Relaxed crystal structures

CoTiO3 (R-3), relaxed in HSE06:
{"group": "R-3", "cell": {"a": 5.057, "c": 13.899}, "sites": [["Co", "6c", 0, 0, 0.1435], ["Ti", "6c", 0, 0, 0.3546], ["O", "18f", 0.0172, 0.3722, 0.9212]]}

SrEuO2 (R-3m), relaxed in r2SCAN:
{"group": "R-3m", "cell": {"a": 3.606, "c": 17.758}, "sites": [["Sr", "3a", 0, 0, 0], ["Eu", "3b", 0, 0, 0.5], ["O", "6c", 0, 0, 0.2483]]}

Ti5NbFe4 (P4/mmm), relaxed in r2SCAN:
{"group": "P4/mmm", "cell": {"a": 2.947, "c": 15.729}, "sites": [["Ti", "1a", 0, 0, 0], ["Ti", "2g", 0, 0, 0.1864], ["Ti", "2g", 0, 0, 0.3723], ["Nb", "1d", 0.5, 0.5, 0.5], ["Fe", "2h", 0.5, 0.5, 0.0935], ["Fe", "2h", 0.5, 0.5, 0.2809]]}

Fe11Si5 (Pm-3m), relaxed in r2SCAN:
{"group": "Pm-3m", "cell": {"a": 5.536}, "sites": [["Fe", "3c", 0, 0.5, 0.5], ["Fe", "8g", 0.2471, 0.2471, 0.2471], ["Si", "1a", 0, 0, 0], ["Si", "1b", 0.5, 0.5, 0.5], ["Si", "3d", 0.5, 0, 0]]}
